Relaxed structures: Pmn21 Cu2MgSiS4(110) on I4/mmm Ca4As2O(001)

2 cells of Cu2MgSiS4(110) on 6 of Ca4As2O(001), with [001] along [1-10]; the film is strained by +4.1% and −2.5% in the plane and −0.4% along its normal. The learned potential PET-MAD placed the film on the substrate, for up to three pairs of terminations. DFT then relaxed up to 6 Å on each side of the interface, with the rest of the substrate held and the rest of the film rigid, and the same atoms of each slab alone.

The interface (36 As, 72 Ca, 32 Cu, 16 Mg, 18 O, 64 S and 16 Si atoms), relaxed in r2SCAN+rVV10:
254
Lattice="4.5304 4.5304 0 -13.591 13.591 0 0 0 56" pbc="T T F"
Ca 0.002 0.004 7.511
Ca -4.529 4.535 7.511
Ca 0.002 4.535 7.511
Ca -9.059 9.065 7.511
Ca -4.529 9.065 7.511
Ca -9.059 13.595 7.511
As 2.263 2.263 7.917
As -2.267 6.793 7.917
As 2.263 6.793 7.917
As -6.798 11.324 7.917
As -2.267 11.324 7.917
As -6.798 15.854 7.917
Ca -0.003 2.265 10.031
Ca -2.268 4.53 10.028
O -0.001 4.529 9.982
Ca 2.263 4.53 10.028
O 4.53 4.529 9.982
Ca -4.533 6.796 10.031
Ca -0.003 6.795 10.031
Ca -6.798 9.061 10.028
O -4.531 9.06 9.982
Ca -2.268 9.061 10.028
O -0.001 9.06 9.982
Ca -9.063 11.326 10.031
Ca -4.533 11.326 10.031
Ca -11.329 13.591 10.028
O -9.061 13.59 9.982
Ca -6.798 13.591 10.028
O -4.531 13.59 9.982
Ca -9.063 15.856 10.031
As -2.265 2.265 12.129
As 2.265 2.265 12.129
As -6.796 6.796 12.129
As -2.265 6.795 12.129
As -11.326 11.326 12.129
As -6.795 11.326 12.129
Ca 0 0 12.659
Ca -4.53 4.53 12.659
Ca 0 4.53 12.659
Ca -9.061 9.061 12.659
Ca -4.53 9.061 12.659
Ca -9.061 13.591 12.659
Ca -2.265 2.265 15.074
Ca 2.265 2.265 15.074
Ca -6.795 6.795 15.074
Ca -2.265 6.795 15.074
Ca -11.326 11.326 15.074
Ca -6.795 11.326 15.074
As 0 0 15.603
As -4.53 4.53 15.603
As 0 4.53 15.603
As -9.061 9.061 15.603
As -4.53 9.061 15.603
As -9.061 13.591 15.603
O -2.265 2.265 17.706
Ca 0 2.265 17.706
O 2.265 2.265 17.706
Ca -2.265 4.53 17.706
Ca 2.265 4.53 17.706
O -6.795 6.795 17.706
Ca -4.53 6.796 17.706
O -2.265 6.795 17.706
Ca 0 6.795 17.706
Ca -6.795 9.061 17.706
Ca -2.265 9.061 17.706
O -11.326 11.326 17.706
Ca -9.061 11.326 17.706
O -6.795 11.326 17.706
Ca -4.53 11.326 17.706
Ca -11.326 13.591 17.706
Ca -6.795 13.591 17.706
Ca -9.061 15.856 17.706
As 0 0 19.808
As -4.53 4.53 19.808
As 0 4.53 19.808
As -9.061 9.061 19.808
As -4.53 9.061 19.808
As -9.061 13.591 19.808
Ca -2.265 2.265 20.338
Ca 2.265 2.265 20.338
Ca -6.795 6.795 20.338
Ca -2.265 6.795 20.338
Ca -11.326 11.326 20.338
Ca -6.795 11.326 20.338
Ca 0 0 22.753
Ca -4.53 4.53 22.753
Ca 0 4.53 22.753
Ca -9.061 9.061 22.753
Ca -4.53 9.061 22.753
Ca -9.061 13.591 22.753
As -2.265 2.265 23.282
As 2.265 2.265 23.282
As -6.795 6.795 23.282
As -2.265 6.795 23.282
As -11.326 11.326 23.282
As -6.795 11.326 23.282
O -4.55 13.608 25.041
Ca -6.863 9.104 25.309
Ca -9.073 11.298 25.322
Ca -4.576 11.395 25.347
Ca -11.292 13.531 25.311
O -9.05 13.572 25.28
Ca -6.774 13.585 25.307
Ca -9.011 15.816 25.291
Ca 0.024 2.249 25.397
Ca 2.291 4.531 25.374
O -13.569 13.571 25.371
Ca -2.241 4.53 25.453
Ca 0.022 6.808 25.463
O -4.56 9.1 25.517
O -4.503 4.542 25.623
O 0.034 4.521 25.563
Ca -4.546 6.827 25.573
Ca -2.273 9.128 25.62
As -6.78 15.79 27.347
As -11.188 15.73 27.432
As -2.118 2.157 27.532
As -7.064 7.103 27.507
As -6.933 11.449 27.462
As -2.153 6.79 27.66
Ca -8.925 13.502 27.842
Ca -8.957 17.961 27.815
Ca -5.009 9.43 27.93
Ca 0.167 4.428 28.084
Ca -4.142 4.24 28.274
Ca -9.234 9.286 28.389
Cu -2.704 11.608 29.912
Mg -3.158 7.517 29.955
Mg -10.838 15.252 29.965
S -5.164 6.05 30.171
S -12.21 13.208 30.265
S -4.266 9.903 30.498
S 1.906 3.798 30.594
Cu 3.862 4.8 30.901
S -9.778 10.706 31.077
S -2.882 3.887 31.235
S -8.768 14.582 31.329
Cu -8.345 12.374 31.545
Si -7.15 16.078 31.517
Si -4.738 4.754 31.77
Cu -1.507 5.513 31.808
S -1.722 7.734 31.856
S -7.166 8.461 31.929
Si -5.561 9.907 32.182
S -0.38 1.854 32.461
Si 1.156 3.351 32.545
S -6.362 11.914 32.526
Cu -4.744 13.614 32.713
Cu 1.955 6.886 32.889
S 0.371 5.261 33.012
Cu -9.915 14.175 33.384
S -11.509 12.466 33.467
S -4.776 5.818 33.619
Cu -3.235 7.517 33.584
Mg -2.51 11.367 33.823
S 2.676 2.698 33.89
S -4.27 9.56 33.873
Mg 4.447 4.459 33.965
Mg -7.45 11.833 34.803
S -9.228 10.037 34.857
S -2.491 3.292 34.969
Mg -0.819 5.041 35.099
S -1.708 7.261 35.3
Cu 0.02 8.776 35.263
S -8.503 14.057 35.3
Cu -6.776 15.572 35.263
Cu 1.596 2.684 35.969
Cu -5.199 9.48 35.969
S -0.055 1.078 36.121
S -6.85 7.873 36.121
Si 2.524 6.413 36.475
Si -4.271 13.208 36.475
S 1.047 4.843 36.571
S -5.749 11.639 36.571
S -4.302 5.66 37.09
S -11.098 12.456 37.09
Si -2.729 7.131 37.181
Si -9.524 13.926 37.181
S -3.529 9.088 37.53
S -10.324 15.884 37.53
Cu -1.936 10.749 37.696
Cu -8.732 17.545 37.696
S -1.874 2.904 38.356
Cu -0.367 4.656 38.392
S -8.669 9.7 38.356
Cu -7.163 11.452 38.392
S -1.337 6.689 38.74
S -8.133 13.484 38.74
Mg 0.448 8.436 38.769
Mg -6.348 15.232 38.769
Mg 2.153 2.204 39.724
Mg -4.643 9 39.724
S 0.399 0.436 39.768
S -6.396 7.232 39.768
S 1.145 4.408 40.142
Cu 2.872 5.923 40.105
S -5.65 11.204 40.142
Cu -3.923 12.719 40.105
Cu -2.347 6.627 40.811
Cu -9.142 13.422 40.811
S -3.998 5.021 40.963
S -10.793 11.816 40.963
Si -1.419 10.356 41.317
Si -8.214 17.151 41.317
S -2.896 8.786 41.413
S -9.691 15.582 41.413
S -1.449 2.807 41.932
S -8.245 9.603 41.932
Si 0.124 4.278 42.023
Si -6.672 11.073 42.023
S -0.676 6.236 42.373
S -7.471 13.031 42.373
Cu 0.917 7.896 42.538
Cu -5.879 14.692 42.538
S -5.817 6.847 43.198
Cu -4.31 8.599 43.234
S -12.612 13.643 43.198
Cu -11.106 15.395 43.234
S 1.52 3.835 43.573
Mg 3.291 5.559 43.554
S -5.276 10.631 43.573
Mg -3.504 12.355 43.554
S -3.601 4.396 44.589
Mg -1.818 6.153 44.557
S -10.397 11.191 44.589
Mg -8.613 12.949 44.557
S -2.836 8.35 45.038
Cu -1.129 9.922 45.039
S -9.632 15.145 45.038
Cu -7.924 16.718 45.039
S -1.119 2.209 45.693
Cu 0.622 3.756 45.662
S -7.914 9.005 45.693
Cu -6.173 10.551 45.662
Si 1.473 7.505 46.118
Si -5.323 14.301 46.118
S -0.017 5.933 46.232
S -6.812 12.728 46.232
Cu 3.635 4.77 46.728
Cu -3.161 11.565 46.728
S -5.468 6.789 46.907
S -12.263 13.584 46.907
Si -3.884 8.286 46.958
Si -10.68 15.081 46.958
S 2.069 3.364 47.363
S -4.727 10.16 47.363
Cu -1.803 5.868 47.601
Cu -8.599 12.663 47.601
Mg -0.69 9.092 47.761
Mg -7.486 15.888 47.761
S -2.902 3.954 47.997
S -9.697 10.749 47.997
S -2.541 7.773 48.535
S -9.336 14.569 48.535

The strained slab of Pmn21 Cu2MgSiS4(110) alone (32 Cu, 16 Mg, 64 S and 16 Si atoms), relaxed in r2SCAN+rVV10:
128
Lattice="4.5304 4.5304 0 -13.591 13.591 0 0 0 32" pbc="T T F"
S -5.295 6.012 6.71
S -12.091 12.808 6.71
S 2.199 3.381 7.234
S -4.596 10.176 7.234
Mg -3.972 7.871 7.453
Mg -10.768 14.667 7.454
Cu 4.109 4.501 7.609
Cu -2.686 11.296 7.609
S -2.914 3.837 7.915
S -9.709 10.633 7.915
Si -0.255 9.219 8.309
Si -7.05 16.015 8.309
S -1.772 7.644 8.358
S -8.567 14.439 8.358
Cu -1.517 5.431 8.503
Cu -8.313 12.226 8.503
S -0.35 1.736 8.999
S -7.146 8.531 8.999
Si 1.225 3.231 9.118
Si -5.571 10.026 9.118
S 0.447 5.167 9.543
S -6.349 11.962 9.543
Cu 2.006 6.869 9.581
Cu -4.79 13.665 9.581
S -4.743 5.73 10.222
Cu -3.153 7.406 10.222
S -11.538 12.526 10.222
Cu -9.949 14.201 10.222
S 2.631 2.687 10.65
Mg 4.38 4.478 10.683
S -4.164 9.483 10.65
Mg -2.416 11.274 10.683
S -2.451 3.272 11.675
Mg -0.723 5.035 11.691
S -9.246 10.068 11.675
Mg -7.518 11.831 11.69
S -1.696 7.261 12.049
Cu 0.031 8.775 12.012
S -8.491 14.056 12.049
Cu -6.764 15.571 12.012
Cu 1.608 2.684 12.719
Cu -5.188 9.479 12.719
S -0.043 1.077 12.87
S -6.839 7.873 12.87
Si 2.536 6.412 13.224
Si -4.26 13.208 13.224
S 1.059 4.843 13.32
S -5.737 11.638 13.32
S -4.29 5.659 13.839
S -11.086 12.455 13.839
Si -2.717 7.13 13.931
Si -9.513 13.926 13.931
S -3.517 9.088 14.28
S -10.312 15.883 14.28
Cu -1.924 10.749 14.445
Cu -8.72 17.544 14.445
S -1.862 2.904 15.105
Cu -0.356 4.656 15.142
S -8.658 9.699 15.105
Cu -7.151 11.451 15.142
S -1.325 6.688 15.489
Mg 0.46 8.436 15.518
S -8.121 13.484 15.489
Mg -6.336 15.231 15.518
S 0.411 0.436 16.518
Mg 2.164 2.204 16.473
S -6.384 7.231 16.518
Mg -4.631 8.999 16.473
S 1.157 4.408 16.892
Cu 2.884 5.923 16.855
S -5.639 11.203 16.892
Cu -3.911 12.718 16.855
Cu -2.335 6.626 17.561
Cu -9.131 13.422 17.561
S -3.986 5.02 17.712
S -10.781 11.816 17.712
Si -1.407 10.355 18.066
Si -8.202 17.151 18.066
S -2.884 8.786 18.162
S -9.68 15.581 18.162
S -1.438 2.807 18.681
S -8.233 9.602 18.681
Si 0.136 4.277 18.773
Si -6.66 11.073 18.773
S -0.664 6.235 19.122
S -7.46 13.031 19.122
Cu 0.928 7.896 19.288
Cu -5.867 14.691 19.288
S -5.805 6.847 19.947
S -12.601 13.642 19.947
Cu -4.298 8.599 19.984
Cu -11.094 15.394 19.984
S 1.532 3.835 20.323
Mg 3.303 5.559 20.304
S -5.264 10.63 20.323
Mg -3.492 12.354 20.304
S -3.59 4.395 21.339
Mg -1.806 6.152 21.306
S -10.385 11.191 21.339
Mg -8.602 12.948 21.306
S -2.824 8.349 21.788
Cu -1.117 9.921 21.788
S -9.62 15.145 21.788
Cu -7.913 16.717 21.788
S -1.107 2.208 22.442
Cu 0.634 3.755 22.411
S -7.902 9.004 22.442
Cu -6.162 10.551 22.411
Si 1.484 7.505 22.867
Si -5.311 14.3 22.867
S -0.005 5.932 22.982
S -6.801 12.728 22.982
Cu 3.646 4.769 23.478
Cu -3.149 11.565 23.478
S -5.456 6.788 23.657
Si -3.873 8.285 23.707
S -12.252 13.584 23.657
Si -10.668 15.081 23.707
S 2.08 3.364 24.113
S -4.715 10.159 24.113
Cu -1.791 5.867 24.351
Cu -8.587 12.663 24.351
Mg -0.678 9.092 24.511
Mg -7.474 15.887 24.511
S -2.89 3.953 24.746
S -9.685 10.749 24.746
S -2.529 7.773 25.285
S -9.325 14.568 25.285
